Relaxed surfaces of TlLi7F40Ag32 (P4)

Miller indices refer to the conventional cell with roughly a = 10.6 Å, c = 9.4 Å. A slab's termination, or an adsorbate's site, needn't be the most stable one. Unless it was free, the lattice is the bulk crystal's, which may come from another functional.

A (001) slab (64 Ag, 80 F, 14 Li and 2 Tl atoms), relaxed in r2SCAN with the first 80 atoms held:
160
Lattice="10.5835 0 0 0 10.5835 0 0 0 31.2242" pbc="T T F"
Li 5.292 5.292 11.998
Li 0 0 12.105
F 2 0.287 12.107
Ag 7.191 1.48 12.075
Ag 3.937 1.996 12.116
F 10.297 2 12.107
Ag 1.48 3.392 12.075
Ag 8.588 3.937 12.116
Ag 1.996 6.646 12.116
Ag 9.103 7.191 12.075
F 0.287 8.584 12.107
Ag 6.646 8.588 12.116
Ag 3.392 9.103 12.075
F 8.584 10.297 12.107
F 6.014 3.429 12.164
F 3.429 4.57 12.164
F 7.154 6.014 12.164
F 4.57 7.154 12.164
F 5.292 0 12.321
F 0 5.292 12.321
F 0 0 14.247
Li 5.292 0 14.302
Ag 2.028 1.398 14.25
Ag 9.185 2.028 14.25
Li 0 5.292 14.302
Ag 1.398 8.555 14.25
Ag 8.555 9.185 14.25
F 4.751 1.937 14.43
F 8.647 4.751 14.43
F 1.937 5.833 14.43
F 5.833 8.647 14.43
F 7.232 0.603 14.511
Ag 6.706 3.298 14.542
F 0.603 3.352 14.511
Ag 3.298 3.878 14.542
Ag 7.285 6.706 14.542
F 9.981 7.232 14.511
Ag 3.878 7.285 14.542
F 3.352 9.981 14.511
F 5.292 5.292 14.629
Li 5.292 5.292 16.596
F 2.245 0.856 16.731
F 9.728 2.245 16.731
F 0.856 8.339 16.731
F 8.339 9.728 16.731
Ag 7.221 1.414 16.795
Ag 3.989 2.105 16.842
Ag 1.414 3.362 16.795
Ag 8.479 3.989 16.842
Ag 2.105 6.594 16.842
Ag 9.169 7.221 16.795
Ag 6.594 8.479 16.842
Ag 3.362 9.169 16.795
Tl 0 0 16.871
F 5.723 3.431 16.877
F 3.431 4.861 16.877
F 7.152 5.723 16.877
F 4.861 7.152 16.877
F 5.292 0 17.01
F 0 5.292 17.01
Li 5.292 0 18.965
Li 0 5.292 18.965
F 7.295 0.538 19.087
F 0.538 3.289 19.087
Ag 6.726 3.359 19.116
Ag 3.359 3.858 19.116
Ag 7.225 6.726 19.116
Ag 3.858 7.225 19.116
F 10.045 7.295 19.087
F 3.289 10.045 19.087
Ag 2.015 1.422 19.322
F 4.837 1.911 19.287
Ag 9.161 2.015 19.322
F 8.673 4.837 19.287
F 1.911 5.746 19.287
Ag 1.422 8.569 19.322
F 5.746 8.673 19.287
Ag 8.569 9.161 19.322
F 5.292 5.292 19.432
F 0 0 19.464
Tl 0 0 6.223
F 2.234 0.569 7.269
F 10.015 2.234 7.269
F 0.569 8.349 7.269
F 8.349 10.015 7.269
F 5.65 3.299 7.468
F 3.299 4.933 7.468
F 7.284 5.65 7.468
F 4.933 7.284 7.468
Ag 7.186 1.478 7.629
Ag 3.881 1.969 7.586
Ag 1.478 3.397 7.629
Ag 8.615 3.881 7.586
Li 5.292 5.292 7.634
Ag 1.969 6.703 7.586
Ag 9.106 7.186 7.629
Ag 6.703 8.615 7.586
Ag 3.397 9.106 7.629
F 5.292 0 7.672
F 0 5.292 7.672
Li 5.292 0 9.691
Li 0 5.292 9.691
F 7.266 0.396 9.779
F 0.396 3.317 9.779
Ag 6.782 3.381 9.776
Ag 3.381 3.802 9.776
F 5.292 5.292 9.793
Ag 7.202 6.782 9.776
Ag 3.802 7.202 9.776
F 10.187 7.266 9.779
F 3.317 10.187 9.779
Ag 1.903 1.439 9.892
Ag 9.145 1.903 9.892
F 4.927 1.953 9.917
F 8.631 4.927 9.917
F 1.953 5.657 9.917
F 5.657 8.631 9.917
Ag 1.439 8.68 9.892
Ag 8.68 9.145 9.892
F 0 0 9.956
Li 0 0 21.539
F 2.02 0.326 21.478
Ag 7.202 1.46 21.517
F 10.258 2.02 21.478
F 5.945 3.347 21.469
Ag 1.46 3.382 21.517
F 3.347 4.638 21.469
Li 5.292 5.292 21.481
F 7.237 5.945 21.469
F 4.638 7.237 21.469
Ag 9.123 7.202 21.517
F 0.326 8.564 21.478
Ag 3.382 9.123 21.517
F 8.564 10.258 21.478
Ag 3.915 1.965 21.571
Ag 8.618 3.915 21.571
Ag 1.965 6.668 21.571
Ag 6.668 8.618 21.571
F 5.292 0 21.842
F 0 5.292 21.842
F 0 0 23.58
F 5.292 5.292 23.603
Ag 1.899 1.461 23.715
Ag 9.122 1.899 23.715
Ag 1.461 8.685 23.715
Ag 8.685 9.122 23.715
Li 5.292 0 23.78
Ag 6.774 3.399 23.835
Ag 3.399 3.81 23.835
Li 0 5.292 23.78
Ag 7.185 6.774 23.835
Ag 3.81 7.185 23.835
F 4.898 2.085 23.939
F 8.499 4.898 23.939
F 2.085 5.685 23.939
F 5.685 8.499 23.939
F 7.385 0.42 23.962
F 0.42 3.198 23.962
F 10.164 7.385 23.962
F 3.198 10.164 23.962

A (001) slab (64 Ag, 80 F, 14 Li and 2 Tl atoms), relaxed in r2SCAN with the first 80 atoms held:
160
Lattice="10.5835 0 0 0 10.5835 0 0 0 31.2356" pbc="T T F"
F 0 0 11.877
Li 5.292 0 11.933
Ag 2.028 1.398 11.881
Ag 9.185 2.028 11.881
Li 0 5.292 11.933
Ag 1.398 8.555 11.881
Ag 8.555 9.185 11.881
F 7.232 0.603 12.141
F 4.751 1.937 12.06
F 0.603 3.352 12.141
F 8.647 4.751 12.06
F 1.937 5.833 12.06
F 9.981 7.232 12.141
F 5.833 8.647 12.06
F 3.352 9.981 12.141
Ag 6.706 3.298 12.172
Ag 3.298 3.878 12.172
Ag 7.285 6.706 12.172
Ag 3.878 7.285 12.172
F 5.292 5.292 12.259
Li 5.292 5.292 14.226
F 2.245 0.856 14.361
Ag 7.221 1.414 14.425
F 9.728 2.245 14.361
Ag 1.414 3.362 14.425
Ag 9.169 7.221 14.425
F 0.856 8.339 14.361
Ag 3.362 9.169 14.425
F 8.339 9.728 14.361
Tl 0 0 14.501
Ag 3.989 2.105 14.472
F 5.723 3.431 14.507
Ag 8.479 3.989 14.472
F 3.431 4.861 14.507
F 7.152 5.723 14.507
Ag 2.105 6.594 14.472
F 4.861 7.152 14.507
Ag 6.594 8.479 14.472
F 5.292 0 14.64
F 0 5.292 14.64
Li 5.292 0 16.596
Li 0 5.292 16.596
F 7.295 0.538 16.717
F 0.538 3.289 16.717
Ag 6.726 3.359 16.746
Ag 3.359 3.858 16.746
Ag 7.225 6.726 16.746
Ag 3.858 7.225 16.746
F 10.045 7.295 16.717
F 3.289 10.045 16.717
F 4.837 1.911 16.917
F 8.673 4.837 16.917
F 1.911 5.746 16.917
F 5.746 8.673 16.917
Ag 2.015 1.422 16.952
Ag 9.161 2.015 16.952
Ag 1.422 8.569 16.952
Ag 8.569 9.161 16.952
F 0 0 17.094
F 5.292 5.292 17.062
Li 5.292 5.292 19.024
Li 0 0 19.131
F 2 0.287 19.133
Ag 7.191 1.48 19.101
Ag 3.937 1.996 19.142
F 10.297 2 19.133
Ag 1.48 3.392 19.101
Ag 8.588 3.937 19.142
Ag 1.996 6.646 19.142
Ag 9.103 7.191 19.101
F 0.287 8.584 19.133
Ag 6.646 8.588 19.142
Ag 3.392 9.103 19.101
F 8.584 10.297 19.133
F 6.014 3.429 19.19
F 3.429 4.57 19.19
F 7.154 6.014 19.19
F 4.57 7.154 19.19
F 5.292 0 19.346
F 0 5.292 19.346
F 7.337 0.451 7.351
F 4.871 2.062 7.403
F 0.451 3.246 7.351
F 8.521 4.871 7.403
F 2.062 5.713 7.403
F 10.132 7.337 7.351
F 5.713 8.521 7.403
F 3.246 10.132 7.351
Ag 6.764 3.373 7.473
Ag 3.373 3.82 7.473
Ag 7.21 6.764 7.473
Ag 3.82 7.21 7.473
F 0 0 7.615
Li 5.292 0 7.559
Ag 1.91 1.444 7.587
Ag 9.14 1.91 7.587
Li 0 5.292 7.559
F 5.292 5.292 7.64
Ag 1.444 8.674 7.587
Ag 8.674 9.14 7.587
Li 0 0 9.744
F 5.292 0 9.655
Ag 7.204 1.49 9.747
Ag 3.91 1.992 9.739
Ag 1.49 3.38 9.747
Ag 8.592 3.91 9.739
F 0 5.292 9.655
Li 5.292 5.292 9.69
Ag 1.992 6.673 9.739
Ag 9.094 7.204 9.747
Ag 6.673 8.592 9.739
Ag 3.38 9.094 9.747
F 1.991 0.287 9.762
F 10.296 1.991 9.762
F 5.9 3.388 9.835
F 3.388 4.684 9.835
F 7.196 5.9 9.835
F 4.684 7.196 9.835
F 0.287 8.593 9.762
F 8.593 10.296 9.762
F 0 0 21.257
Li 5.292 0 21.431
Ag 1.929 1.418 21.401
Ag 9.166 1.929 21.401
F 4.857 1.994 21.382
F 8.589 4.857 21.382
Li 0 5.292 21.431
F 1.994 5.726 21.382
F 5.726 8.589 21.382
Ag 1.418 8.654 21.401
Ag 8.654 9.166 21.401
F 7.311 0.474 21.457
F 0.474 3.273 21.457
F 10.11 7.311 21.457
F 3.273 10.11 21.457
Ag 6.75 3.374 21.556
Ag 3.374 3.833 21.556
Ag 7.209 6.75 21.556
Ag 3.833 7.209 21.556
F 5.292 5.292 21.726
F 5.292 0 23.531
F 0 5.292 23.531
Ag 7.161 1.485 23.673
Ag 3.871 1.949 23.728
Ag 1.485 3.422 23.673
Ag 8.634 3.871 23.728
Li 5.292 5.292 23.719
Ag 1.949 6.713 23.728
Ag 9.098 7.161 23.673
Ag 6.713 8.634 23.728
Ag 3.422 9.098 23.673
F 5.648 3.269 23.896
F 3.269 4.936 23.896
F 7.314 5.648 23.896
F 4.936 7.314 23.896
F 2.239 0.514 24.001
F 10.069 2.239 24.001
F 0.514 8.345 24.001
F 8.345 10.069 24.001
Tl 0 0 25.061

A (100) slab (64 Ag, 80 F, 14 Li and 2 Tl atoms), relaxed in r2SCAN with the first 92 atoms held:
160
Lattice="9.3956 0 0 0 10.5835 0 0 0 35.1367" pbc="T T F"
F 2.464 0.538 11.969
F 7.284 0.603 12.032
Ag 0.172 1.414 12.043
Ag 2.493 6.726 12.039
Ag 7.315 6.706 11.978
Ag 4.848 1.48 12.073
F 0.254 5.723 12.112
F 4.937 6.014 12.109
Ag 2.493 3.359 12.538
Ag 7.315 3.298 12.558
Ag 4.888 8.588 12.617
Ag 0.219 8.479 12.67
F 4.937 3.429 13.25
F 7.203 8.647 13.431
F 0.254 3.431 13.541
F 2.664 8.673 13.518
F 0.387 0 13.972
Li 2.342 0 13.972
F 5.093 0 13.972
Li 7.075 0 13.972
F 2.809 5.292 13.972
Li 4.771 5.292 13.972
F 7.401 5.292 13.972
Li 9.368 5.292 13.972
F 2.664 1.911 14.426
F 0.254 7.152 14.403
F 7.203 1.937 14.513
F 4.937 7.154 14.694
Ag 4.888 1.996 15.327
Ag 0.219 2.105 15.274
Ag 2.493 7.225 15.406
Ag 7.315 7.285 15.386
F 4.937 4.57 15.835
F 0.254 4.861 15.832
Ag 2.493 3.858 15.905
Ag 4.848 9.103 15.871
Ag 0.172 9.169 15.901
F 7.284 9.981 15.912
Ag 7.315 3.878 15.966
F 2.464 10.045 15.975
F 0.108 0.856 17.019
Ag 2.699 1.422 17.249
Ag 7.023 1.398 17.235
Ag 0.219 6.594 17.159
F 4.88 0.287 17.264
F 7.203 5.833 17.327
Ag 4.888 6.646 17.268
F 2.664 5.746 17.353
Ag 0.172 3.362 17.85
Ag 4.848 3.392 17.784
Ag 2.699 8.569 17.841
Ag 7.023 8.555 17.865
F 0.108 8.339 18.408
F 2.464 3.289 18.726
F 7.284 3.352 18.661
F 4.88 8.584 18.977
Tl 0.247 0 19.264
F 2.841 0 19.264
Li 4.877 0 19.264
F 7.019 0 19.264
F 0.387 5.292 19.264
Li 2.342 5.292 19.264
F 5.093 5.292 19.264
Li 7.075 5.292 19.264
F 4.88 2 19.551
F 2.464 7.295 19.802
F 7.284 7.232 19.867
F 0.108 2.245 20.119
Ag 2.699 2.015 20.686
Ag 7.023 2.028 20.662
Ag 0.172 7.221 20.678
Ag 4.848 7.191 20.744
F 2.664 4.837 21.174
F 7.203 4.751 21.201
Ag 4.888 3.937 21.259
Ag 2.699 9.161 21.278
Ag 7.023 9.185 21.292
F 4.88 10.297 21.264
Ag 0.219 3.989 21.368
F 0.108 9.728 21.509
F 2.464 0.538 22.552
F 7.284 0.603 22.616
Ag 0.172 1.414 22.626
Ag 2.493 6.726 22.622
Ag 7.315 6.706 22.562
Ag 4.848 1.48 22.656
F 0.254 5.723 22.695
F 4.937 6.014 22.693
Ag 7.315 3.298 23.141
Ag 2.493 3.359 23.121
Ag 4.888 8.588 23.201
Ag 0.219 8.479 23.253
Tl 9.317 0.464 7.621
Ag 0.169 3.334 7.623
F 9.342 8.62 7.629
Ag 7.171 8.477 7.678
F 7.449 3.664 7.988
F 2.991 6.509 8.01
F 4.424 1.408 8.169
F 2.304 3.424 8.198
Ag 4.934 3.42 8.206
Ag 2.478 8.492 8.172
F 5.058 8.745 8.19
F 5.481 5.388 8.745
F 2.071 10.491 8.717
Li 2.123 5.157 8.756
Li 5.188 10.49 8.761
F 7.057 0.2 8.854
F 0.247 5.489 8.922
Li 7.381 5.311 8.966
F 7.36 7.144 9.681
F 0.091 1.947 9.783
Ag 2.791 1.908 9.935
Ag 6.932 2.194 9.943
Ag 4.572 7.196 9.903
Ag 0.422 7.496 9.895
F 2.684 5.004 10.548
F 4.791 10.329 10.614
F 7.269 4.545 10.684
Ag 0.335 3.936 10.789
Ag 4.819 4.008 10.844
Ag 2.647 9.188 10.805
Ag 7.061 9.26 10.764
F 0.132 9.602 10.762
F 4.969 3.496 23.856
F 7.189 8.643 23.899
F 2.681 8.755 24.021
F 0.283 3.413 24.157
Li 2.304 0.034 24.438
Li 4.76 5.367 24.392
F 0.369 0.004 24.509
F 7.323 5.265 24.543
Li 7.124 10.529 24.488
F 2.856 5.298 24.584
Li 9.275 5.259 24.583
F 5.171 10.579 24.588
F 2.678 1.843 24.971
F 0.215 7.128 25.004
F 7.34 1.835 25.104
F 4.929 7.054 25.318
Ag 5.006 2.057 25.82
Ag 2.505 7.427 25.924
Ag 0.314 2.044 25.977
Ag 7.247 7.296 25.992
Ag 7.219 3.702 26.493
F 0.009 4.788 26.538
Ag 4.803 9.062 26.499
F 7.393 9.597 26.458
Ag 2.129 4.131 26.595
F 2.305 9.86 26.646
Ag 0.149 9.571 26.708
F 4.04 3.413 27.448
Ag 2.723 1.39 27.457
F 6.622 5.637 27.516
Ag 0.147 6.864 27.477
Ag 4.474 5.932 27.679
F 4.871 0.328 27.832
Ag 6.916 1.056 27.779
F 9.064 1.242 27.934
F 2.361 6.383 28.03

A (110) slab (64 Ag, 80 F, 14 Li and 2 Tl atoms), relaxed in r2SCAN with the first 64 atoms held:
160
Lattice="9.3956 0 0 0 14.9674 0 0 0 29.0918" pbc="T T F"
Ag 2.493 2.381 11.625
Ag 2.699 9.914 11.559
F 2.809 0 11.978
Li 4.771 0 11.978
F 7.401 0 11.978
Li 9.368 0 11.978
Tl 0.247 7.484 11.978
F 2.841 7.484 11.978
Li 4.877 7.484 11.978
F 7.019 7.484 11.978
Ag 2.493 12.586 12.331
Ag 2.699 5.053 12.397
Ag 7.023 5.061 12.423
Ag 7.315 12.558 12.388
F 4.937 13.14 12.784
F 0.108 5.291 12.96
F 0.254 13.347 12.989
F 4.88 5.867 13.189
Ag 0.219 3.174 13.311
Ag 4.848 10.929 13.33
Ag 4.888 3.289 13.351
Ag 0.172 10.861 13.356
F 0.254 1.011 13.598
F 4.88 8.695 13.595
F 4.937 0.806 13.806
F 2.464 10.19 13.923
F 7.284 10.28 13.922
F 2.664 2.712 14.047
F 7.203 2.755 13.968
F 0.108 8.466 14.17
Ag 2.493 0.353 14.359
Ag 7.315 0.41 14.388
Ag 2.699 7.903 14.408
Ag 7.023 7.929 14.401
F 2.464 5.539 14.684
F 2.664 12.898 14.69
F 7.203 12.978 14.733
F 7.284 5.54 14.774
Ag 0.219 13.635 15.152
Ag 4.888 13.595 15.266
Ag 0.172 6.106 15.355
Ag 4.848 6.132 15.423
F 0.387 3.742 15.72
Li 2.342 3.742 15.72
F 5.093 3.742 15.72
Li 7.075 3.742 15.72
F 0.387 11.226 15.72
Li 2.342 11.226 15.72
F 5.093 11.226 15.72
Li 7.075 11.226 15.72
Ag 4.848 1.352 16.016
Ag 0.172 1.378 16.084
Ag 4.888 8.856 16.173
Ag 0.219 8.816 16.287
F 7.284 1.944 16.665
F 7.203 9.473 16.707
F 2.664 9.553 16.749
F 2.464 1.945 16.756
Ag 2.699 14.548 17.031
Ag 7.023 14.522 17.038
Ag 2.493 7.131 17.081
Ag 7.315 7.074 17.052
F 0.108 13.985 17.269
F 2.664 4.772 17.392
F 2.583 14.306 7.279
Ag 4.624 13.719 7.54
F 7.166 5.476 7.608
F 2.982 5.751 7.618
Ag 5.084 5.967 7.636
F 6.709 13.158 7.593
F 0.934 3.658 7.796
F 1.005 11.533 7.775
Ag 0.414 13.714 7.915
Ag 0.227 5.646 8.16
F 4.584 11.233 8.298
Li 6.51 11.415 8.325
F 5.026 3.541 8.363
Li 2.735 3.912 8.377
F 6.964 9.587 8.431
Li 6.92 3.77 8.46
Ag 4.786 8.771 8.524
Ag 9.302 9.75 8.537
Li 2.683 11.191 8.506
Ag 0.376 1.544 8.603
F 7.465 1.961 8.815
Ag 5.002 1.261 8.851
F 9.203 7.528 9.132
F 2.702 2.17 9.265
F 2.435 9.474 9.255
Ag 7.343 14.537 9.4
Ag 2.625 7.159 9.473
Ag 6.931 7.185 9.522
Ag 2.557 14.788 9.608
F 7.2 11.996 10.032
F 2.573 12.388 9.97
F 2.381 4.837 10.107
F 7.44 4.497 10.156
F 5.033 14.255 10.19
F 0.173 14.035 10.277
F 4.925 6.318 10.373
Ag 0.271 4.054 10.552
Ag 0.244 11.848 10.581
Ag 4.831 11.858 10.641
Ag 4.835 4.128 10.682
F 4.848 9.145 10.83
F 0.255 1.652 10.958
F 4.982 1.917 11.237
F 9.223 9.789 11.172
Ag 7.365 2.334 11.499
Ag 6.886 9.894 11.479
F 7.251 4.721 17.445
F 2.518 12.243 17.406
F 7.253 12.157 17.496
F 4.961 6.559 17.641
F 0.252 6.387 17.835
F 4.898 13.869 17.883
Ag 4.901 4.192 18.092
Ag 4.757 11.516 18.105
Ag 0.193 11.665 18.099
Ag 0.237 4.151 18.162
F 4.971 1.806 18.294
F 0.243 9.075 18.465
F 0.17 1.913 18.599
F 4.866 9.204 18.747
Ag 7.198 2.517 18.926
Ag 7.224 10.012 18.931
Ag 2.631 2.67 18.953
Ag 2.428 9.954 19.064
Li 4.577 7.419 19.231
F 2.872 0.308 19.309
F 2.715 7.469 19.386
F 7.158 0.128 19.536
Li 4.789 0.209 19.529
F 7.467 7.476 19.46
Li 0.003 7.394 19.558
Ag 7.176 5.151 19.842
Ag 2.553 12.939 19.775
Tl 0.201 14.7 19.796
Ag 6.508 12.705 19.946
Ag 2.437 5.3 19.987
F 8.722 12.403 20.323
F 0.116 5.66 20.496
F 4.933 6.034 20.473
F 4.626 13.57 20.676
Ag 9.358 10.409 20.833
Ag 4.763 3.761 20.852
Ag 9.325 3.511 20.967
Ag 4.676 10.779 21.014
F 4.723 1.506 21.159
F 0.419 8.342 21.208
F 6.848 10.284 21.19
F 2.449 11.104 21.154
F 2.378 3.489 21.395
Ag 6.351 7.908 21.406
Ag 2.357 1.132 21.471
Ag 6.997 1.519 21.565
F 9.332 1.414 21.73
Ag 2.495 8.431 21.739
F 6.953 3.881 21.768
F 4.494 8.723 22.347

A (101) slab (64 Ag, 80 F, 14 Li and 2 Tl atoms), relaxed in r2SCAN with the first 58 atoms held:
160
Lattice="10.5835 0 0 0 14.1524 0 0 0 28.3929" pbc="T T F"
F 0 2.537 11.43
F 5.292 9.619 11.437
F 3.431 2.127 11.617
Ag 3.858 5.381 11.722
F 10.045 5.414 11.653
F 4.751 12.468 11.728
Ag 2.028 11.946 11.951
Ag 7.225 5.008 12.053
Ag 8.479 1.452 12.169
Ag 3.392 8.349 12.236
Ag 1.414 0.951 12.55
F 5.723 1.058 12.566
F 0.287 7.982 12.605
Ag 6.646 7.991 12.608
F 7.232 11.524 12.674
F 1.911 4.389 12.832
Li 0 3.835 12.893
F 0 10.898 12.877
Li 5.292 10.935 12.919
F 9.728 0.073 13.244
F 5.292 4.145 13.241
Ag 3.989 0.042 13.421
F 8.673 3.709 13.435
Ag 9.103 6.919 13.505
F 3.352 10.622 13.475
F 4.57 6.951 13.596
Ag 8.555 9.854 13.808
Ag 7.221 13.647 13.844
Ag 1.996 6.539 13.897
Ag 3.359 2.863 13.957
Ag 1.398 9.383 14.226
F 2.245 13.187 14.167
F 0.538 2.418 14.313
Ag 6.726 2.49 14.289
F 5.833 9.571 14.3
F 7.154 6.098 14.354
Li 5.292 5.448 14.709
Tl 0 12.64 14.839
F 0 5.662 14.95
F 5.292 12.732 14.943
Ag 9.161 1.622 15.335
F 3.429 5.018 15.312
Ag 3.878 8.628 15.288
F 9.981 8.567 15.3
F 8.339 11.907 15.303
F 4.837 1.521 15.378
Ag 2.015 1.179 15.728
Ag 8.588 4.513 15.696
Ag 7.285 8.194 15.672
Ag 3.362 11.532 15.721
Ag 1.48 4.078 16.027
F 7.295 0.361 16.139
F 6.014 4.165 16.07
F 1.937 7.467 16.168
F 0.856 10.868 16.225
Ag 6.594 11.047 16.215
Li 0 6.977 16.432
Li 5.292 14.03 16.406
F 8.437 8.588 6.907
Tl 0.01 7.229 7.066
F 1.748 5.263 7.441
F 0.844 9.894 7.388
F 6.736 14.062 7.416
F 5.433 3.022 7.641
Ag 6.619 8.739 7.899
Ag 0.598 3.584 7.956
F 5.398 6.38 8.097
F 10.294 13.128 8.176
Ag 3.629 2.107 8.313
F 9.722 2.104 8.345
Ag 8.224 12.598 8.325
Li 5.289 13.485 8.289
Ag 7.349 1.865 8.427
F 8.97 5.525 8.422
Ag 9.312 10.002 8.386
F 3.527 12.92 8.435
Ag 3.601 4.877 8.541
Ag 2.274 8.986 8.741
F 4.711 9.042 8.74
Ag 1.549 11.879 8.748
Ag 6.791 4.683 8.775
F 6.105 11.894 8.993
F 1.742 1.403 9.073
Li 10.497 0.524 9.229
Li 4.886 7.369 9.509
F 10.509 7.943 9.619
F 5.25 0.779 9.7
F 3.109 7.068 9.903
Ag 3.961 11.018 9.929
Ag 9.157 3.819 10.024
F 8.636 0.297 10.075
Ag 8.37 7.028 10.119
F 10.485 10.826 10.063
F 4.936 4.022 10.187
Ag 7.25 10.46 10.261
Ag 1.958 3.508 10.42
Ag 3.155 14.055 10.518
Ag 1.257 6.329 10.831
F 6.01 6.655 10.813
F 0.743 13.586 10.842
Li 5.302 2.273 11.03
F 7.179 2.793 11.027
Ag 6.707 13.482 10.973
F 2.038 9.592 11.108
Li 0.07 9.288 11.177
Ag 9.261 12.373 11.283
F 8.537 9.049 11.434
F 5.278 7.242 16.728
F 3.363 13.754 16.812
F 10.402 0.227 16.908
F 10.241 3.122 16.911
F 8.771 6.72 17.003
Ag 9.174 10.058 17.009
Ag 3.965 3.121 17.068
F 4.797 10.117 17.16
Ag 7.183 2.676 17.318
Ag 3.326 6.024 17.512
Ag 2.099 9.588 17.512
Ag 8.456 13.096 17.612
Ag 1.421 12.889 17.724
Ag 6.828 5.784 17.801
F 0.796 5.665 17.924
F 5.806 12.805 17.877
F 7.226 9.116 18.127
F 1.755 1.567 18.17
Li 10.419 1.761 18.22
F 5.276 1.573 18.368
F 8.451 1.29 18.524
Ag 9.301 4.683 18.518
Li 5.24 8.614 18.473
Ag 3.792 11.862 18.644
F 3.269 8.188 18.745
F 10.523 8.938 18.735
F 10.229 11.835 18.711
F 5.467 4.351 18.959
Ag 1.954 3.991 19.069
Ag 6.894 11.29 19.188
Ag 3.184 0.533 19.373
Ag 8.255 7.742 19.518
F 5.844 7.095 19.646
Ag 6.646 0.12 19.669
F 10.336 3.012 19.69
Li 5.185 2.768 19.83
Ag 0.815 7.244 19.856
F 4.987 10.063 19.902
Li 10.2 10.326 19.881
F 3.424 2.765 20.13
Ag 4.033 6.102 20.203
Ag 2.905 9.96 20.412
F 4.587 13.467 20.404
Ag 7.377 4.694 20.474
F 8.496 10.571 20.534
Ag 1.658 12.722 20.501
Ag 8.857 12.798 20.58
F 9.053 6.08 20.682
F 6.807 2.526 20.774
F 2.047 5.752 20.849
Ag 8.888 1.59 20.88
F 10.508 0 21.071
F 0.985 10.606 21.071
